Relaxed structures from a DFT study of gaseous HI; name: hydrogen iodide

They can include metastable forms and fragments. An ion may have rearranged or come apart. Learned potentials proposed many of the starting structures.

The cation of IH (1 H and 1 I atoms, charge +1, doublet), relaxed in ωB97X-D3(BJ):
2
pbc="F F F"
I 0.807 0.096 -0.022
H -0.807 -0.096 0.022

The anion of IH (1 H and 1 I atoms, charge -1, doublet), relaxed in ωB97X-D3(BJ):
2
pbc="F F F"
I 1.179 0.157 -0.051
H -1.179 -0.157 0.051
